Relaxed structures: Fm-3m NaCl(100) on Immm RbO(011)

9 cells of NaCl(100) on 7 of RbO(011), with [011] along [5-11]; the film is strained by +0.0% and −3.8% in the plane and +0.9% along its normal. The learned potential PET-MAD placed the film on the substrate, for up to three pairs of terminations. DFT then relaxed up to 6 Å on each side of the interface, with the rest of the substrate held and the rest of the film rigid, and the same atoms of each slab alone.

The interface (63 Cl, 63 Na, 56 O and 56 Rb atoms), relaxed in r2SCAN+rVV10:
238
Lattice="-10.3501 4.6033 0 -8.2801 -9.2067 0 0 0 50.4" pbc="T T F"
Rb -8.293 -7.579 7.169
Rb -14.503 -2.975 7.169
Rb -10.363 -2.975 7.169
Rb -6.223 -2.975 7.169
Rb -12.433 1.628 7.169
Rb -8.293 1.628 7.169
Rb -4.153 1.628 7.169
O -16.576 -4.752 7.724
O -12.436 -4.752 7.724
O -8.296 -4.752 7.724
O -14.506 -0.148 7.724
O -10.366 -0.148 7.724
O -6.226 -0.148 7.724
O -2.086 -0.148 7.724
O -16.578 -3.763 8.873
O -12.438 -3.763 8.873
O -8.298 -3.763 8.873
O -4.157 -3.763 8.873
O -10.368 0.84 8.873
O -6.228 0.84 8.873
O -2.087 0.84 8.873
Rb -14.502 -5.559 9.414
Rb -10.362 -5.559 9.414
Rb -6.222 -5.559 9.414
Rb -12.432 -0.956 9.414
Rb -8.292 -0.956 9.414
Rb -4.152 -0.956 9.414
Rb -10.362 3.648 9.414
Rb -16.56 -3.698 11.736
Rb -12.42 -3.698 11.736
Rb -8.28 -3.698 11.736
Rb -4.14 -3.698 11.736
Rb -10.35 0.906 11.736
Rb -6.21 0.906 11.736
Rb -2.07 0.906 11.736
O -14.49 -5.503 12.272
O -10.35 -5.503 12.272
O -6.21 -5.503 12.272
O -12.42 -0.9 12.272
O -8.28 -0.9 12.272
O -4.14 -0.9 12.272
O -10.35 3.704 12.272
O -8.28 -9.127 13.428
O -14.49 -4.523 13.428
O -10.35 -4.523 13.428
O -6.21 -4.524 13.428
O -12.42 0.08 13.428
O -8.28 0.08 13.428
O -4.14 0.08 13.428
Rb -12.42 -6.329 13.965
Rb -8.28 -6.329 13.965
Rb -14.49 -1.725 13.965
Rb -10.35 -1.725 13.965
Rb -6.21 -1.725 13.965
Rb -2.07 -1.725 13.965
Rb -8.28 2.878 13.965
Rb -8.28 -9.058 16.277
Rb -14.49 -4.454 16.277
Rb -10.35 -4.454 16.277
Rb -6.21 -4.454 16.277
Rb -12.42 0.149 16.277
Rb -8.28 0.149 16.277
Rb -4.14 0.149 16.277
O -12.42 -6.26 16.813
O -8.28 -6.26 16.813
O -14.49 -1.656 16.813
O -10.35 -1.656 16.813
O -6.21 -1.656 16.813
O -2.07 -1.656 16.813
O -8.28 2.947 16.813
O -16.56 -5.28 17.969
O -12.42 -5.28 17.969
O -8.28 -5.28 17.969
O -14.49 -0.677 17.969
O -10.35 -0.677 17.969
O -6.21 -0.677 17.969
O -2.07 -0.677 17.969
Rb -10.349 -7.078 18.506
Rb -16.567 -2.479 18.515
Rb -12.421 -2.489 18.506
Rb -8.281 -2.477 18.505
Rb -4.144 -2.472 18.509
Rb -10.354 2.13 18.502
Rb -6.212 2.142 18.523
Rb -8.324 -5.194 20.81
Rb -14.506 -0.576 20.803
Rb -10.393 -0.605 20.786
Rb -2.091 -0.608 20.807
Rb -16.545 -5.206 20.909
Rb -12.478 -5.218 20.918
Rb -6.222 -0.577 20.858
O -10.372 2.197 21.349
O -10.378 -7.024 21.359
O -16.589 -2.413 21.419
O -12.438 -2.426 21.387
O -8.314 -2.42 21.372
O -4.163 -2.425 21.417
O -6.238 2.202 21.686
O -8.319 -1.368 22.447
O -10.383 -6.012 22.475
O -6.245 -5.949 22.481
O -12.441 -1.385 22.477
O -4.167 -1.41 22.528
O -10.382 3.219 22.456
O -14.527 -6.039 22.847
Rb -6.268 -3.211 23.031
Rb -8.324 -7.769 23.075
Rb -10.382 -3.155 23.091
Rb -14.519 -3.082 23.054
Rb -8.443 1.314 23.072
Rb -4.056 1.316 23.106
Rb -12.448 1.425 23.079
Na -14.55 -6.025 25.146
Cl -12.03 -4.957 26.072
Cl -13.863 0.157 26.139
Na -6.037 -5.579 26.201
Cl -15.463 -3.526 26.191
Na -4.434 -1.865 26.154
Cl -10.401 -1.431 26.239
Cl -1.898 -0.878 26.179
Cl -5.376 0.676 26.157
Cl -8.567 -6.586 26.285
Cl -6.968 -3.007 26.274
Na -12.933 -2.4 26.311
Na -7.866 -0.452 26.332
Cl -8.778 2.114 26.257
Na -11.118 -7.5 26.405
Na -17.973 -4.57 26.401
Na -9.494 -4.03 26.42
Na -11.306 1.149 26.424
Cl -6.044 -5.535 29.05
Na -12.098 -4.999 29.004
Na -15.473 -3.508 29.034
Cl -4.453 -1.906 29.027
Na -13.895 0.14 29.033
Na -5.391 0.668 29.017
Cl -11.118 -7.543 29.102
Na -8.572 -6.546 29.093
Cl -14.565 -6.021 29.131
Cl -18.027 -4.504 29.113
Cl -9.528 -3.994 29.114
Na -6.965 -2.976 29.077
Cl -12.959 -2.417 29.064
Na -10.426 -1.422 29.077
Na -1.933 -0.899 29.056
Cl -7.898 -0.423 29.091
Cl -11.344 1.146 29.112
Na -8.763 2.16 29.063
Na -11.12 -7.557 31.883
Cl -8.59 -6.535 31.883
Na -14.57 -6.023 31.883
Na -6.06 -5.512 31.883
Cl -12.04 -5 31.883
Na -18.02 -4.489 31.883
Na -9.51 -3.977 31.883
Cl -15.49 -3.466 31.883
Cl -6.98 -2.954 31.883
Na -12.96 -2.443 31.883
Na -4.449 -1.931 31.883
Cl -10.43 -1.42 31.883
Cl -1.919 -0.908 31.883
Na -7.899 -0.397 31.883
Cl -13.88 0.115 31.883
Cl -5.37 0.626 31.883
Na -11.35 1.138 31.883
Cl -8.82 2.161 31.883
Cl -11.12 -7.557 34.685
Na -8.59 -6.535 34.685
Cl -14.57 -6.023 34.685
Cl -6.06 -5.512 34.685
Na -12.04 -5 34.685
Cl -18.02 -4.489 34.685
Cl -9.51 -3.977 34.685
Na -15.49 -3.466 34.685
Na -6.98 -2.954 34.685
Cl -12.96 -2.443 34.685
Cl -4.449 -1.931 34.685
Na -10.43 -1.42 34.685
Na -1.919 -0.908 34.685
Cl -7.899 -0.397 34.685
Na -13.88 0.115 34.685
Na -5.37 0.626 34.685
Cl -11.35 1.138 34.685
Na -8.82 2.161 34.685
Na -11.12 -7.557 37.487
Cl -8.59 -6.535 37.487
Na -14.57 -6.023 37.487
Na -6.06 -5.512 37.487
Cl -12.04 -5 37.487
Na -18.02 -4.489 37.487
Na -9.51 -3.977 37.487
Cl -15.49 -3.466 37.487
Cl -6.98 -2.954 37.487
Na -12.96 -2.443 37.487
Na -4.449 -1.931 37.487
Cl -10.43 -1.42 37.487
Cl -1.919 -0.908 37.487
Na -7.899 -0.397 37.487
Cl -13.88 0.115 37.487
Cl -5.37 0.626 37.487
Na -11.35 1.138 37.487
Cl -8.82 2.161 37.487
Cl -11.116 -7.555 40.274
Na -8.58 -6.528 40.305
Cl -14.566 -6.021 40.274
Cl -6.056 -5.509 40.274
Na -12.03 -4.993 40.305
Cl -18.016 -4.486 40.274
Cl -9.506 -3.975 40.274
Na -15.48 -3.459 40.305
Na -6.97 -2.947 40.305
Cl -12.956 -2.44 40.274
Cl -4.446 -1.929 40.274
Na -10.42 -1.413 40.305
Na -1.91 -0.901 40.305
Cl -7.896 -0.394 40.274
Na -13.87 0.122 40.305
Na -5.36 0.633 40.305
Cl -11.346 1.14 40.274
Na -8.81 2.168 40.305
Na -11.118 -7.555 43.031
Na -14.568 -6.021 43.031
Na -6.058 -5.509 43.031
Na -18.018 -4.486 43.031
Na -9.508 -3.975 43.031
Na -12.958 -2.44 43.031
Na -4.448 -1.929 43.031
Na -7.898 -0.394 43.031
Na -11.348 1.14 43.031
Cl -8.588 -6.533 43.144
Cl -12.038 -4.999 43.144
Cl -15.488 -3.464 43.144
Cl -6.978 -2.953 43.144
Cl -10.428 -1.418 43.144
Cl -1.918 -0.907 43.144
Cl -13.878 0.116 43.144
Cl -5.368 0.628 43.144
Cl -8.818 2.162 43.144

The strained slab of Fm-3m NaCl(100) alone (63 Cl and 63 Na atoms), relaxed in r2SCAN+rVV10:
126
Lattice="-10.3501 4.6033 0 -8.2801 -9.2067 0 0 0 30.24" pbc="T T F"
Cl -8.618 -6.529 6.665
Cl -12.069 -4.995 6.673
Cl -15.518 -3.46 6.663
Cl -7.008 -2.948 6.664
Cl -10.459 -1.414 6.663
Cl -1.949 -0.902 6.668
Cl -13.909 0.12 6.671
Cl -5.398 0.631 6.664
Cl -8.848 2.167 6.666
Na -11.149 -7.551 6.781
Na -14.598 -6.017 6.778
Na -6.088 -5.505 6.778
Na -18.049 -4.482 6.782
Na -9.538 -3.972 6.785
Na -12.99 -2.437 6.778
Na -4.478 -1.925 6.777
Na -7.929 -0.39 6.778
Na -11.379 1.145 6.784
Cl -11.15 -7.554 9.531
Na -8.62 -6.528 9.494
Cl -14.601 -6.019 9.53
Cl -6.091 -5.507 9.53
Na -12.071 -4.994 9.496
Cl -18.049 -4.482 9.53
Cl -9.538 -3.971 9.531
Na -15.518 -3.46 9.489
Na -7.008 -2.948 9.491
Cl -12.99 -2.437 9.531
Cl -4.481 -1.926 9.531
Na -10.46 -1.414 9.489
Na -1.951 -0.902 9.493
Cl -7.93 -0.392 9.528
Na -13.911 0.121 9.496
Na -5.4 0.632 9.488
Cl -11.379 1.143 9.531
Na -8.848 2.166 9.495
Na -11.149 -7.553 12.316
Cl -8.619 -6.53 12.316
Na -14.599 -6.019 12.316
Na -6.089 -5.507 12.316
Cl -12.069 -4.996 12.316
Na -18.049 -4.484 12.316
Na -9.539 -3.973 12.316
Cl -15.519 -3.461 12.316
Cl -7.009 -2.95 12.316
Na -12.989 -2.438 12.316
Na -4.479 -1.927 12.316
Cl -10.459 -1.415 12.316
Cl -1.949 -0.904 12.316
Na -7.929 -0.392 12.316
Cl -13.909 0.119 12.316
Cl -5.399 0.631 12.316
Na -11.379 1.142 12.316
Cl -8.849 2.165 12.316
Cl -11.149 -7.553 15.118
Na -8.619 -6.53 15.118
Cl -14.599 -6.019 15.118
Cl -6.089 -5.507 15.118
Na -12.069 -4.996 15.118
Cl -18.049 -4.484 15.118
Cl -9.539 -3.973 15.118
Na -15.519 -3.461 15.118
Na -7.009 -2.95 15.118
Cl -12.989 -2.438 15.118
Cl -4.479 -1.927 15.118
Na -10.459 -1.415 15.118
Na -1.949 -0.904 15.118
Cl -7.929 -0.392 15.118
Na -13.909 0.119 15.118
Na -5.399 0.631 15.118
Cl -11.379 1.142 15.118
Na -8.849 2.165 15.118
Na -11.149 -7.553 17.92
Cl -8.619 -6.53 17.92
Na -14.599 -6.019 17.92
Na -6.089 -5.507 17.92
Cl -12.069 -4.996 17.92
Na -18.049 -4.484 17.92
Na -9.539 -3.973 17.92
Cl -15.519 -3.461 17.92
Cl -7.009 -2.95 17.92
Na -12.989 -2.438 17.92
Na -4.479 -1.927 17.92
Cl -10.459 -1.415 17.92
Cl -1.949 -0.904 17.92
Na -7.929 -0.392 17.92
Cl -13.909 0.119 17.92
Cl -5.399 0.631 17.92
Na -11.379 1.142 17.92
Cl -8.849 2.165 17.92
Cl -11.146 -7.551 20.707
Na -8.61 -6.523 20.738
Cl -14.596 -6.016 20.707
Cl -6.086 -5.505 20.707
Na -12.059 -4.989 20.738
Cl -18.046 -4.482 20.707
Cl -9.536 -3.97 20.707
Na -15.51 -3.455 20.738
Na -6.999 -2.943 20.738
Cl -12.986 -2.436 20.707
Cl -4.476 -1.924 20.707
Na -10.45 -1.409 20.738
Na -1.939 -0.897 20.738
Cl -7.926 -0.39 20.707
Na -13.9 0.126 20.738
Na -5.389 0.637 20.738
Cl -11.376 1.145 20.707
Na -8.84 2.172 20.738
Na -11.147 -7.551 23.464
Na -14.597 -6.016 23.464
Na -6.087 -5.505 23.464
Na -18.048 -4.482 23.464
Na -9.537 -3.97 23.464
Na -12.987 -2.436 23.464
Na -4.477 -1.924 23.464
Na -7.927 -0.39 23.464
Na -11.377 1.145 23.464
Cl -8.618 -6.529 23.577
Cl -12.068 -4.994 23.577
Cl -15.518 -3.46 23.577
Cl -7.008 -2.949 23.577
Cl -10.458 -1.414 23.577
Cl -1.947 -0.903 23.577
Cl -13.908 0.12 23.577
Cl -5.398 0.632 23.577
Cl -8.848 2.166 23.577
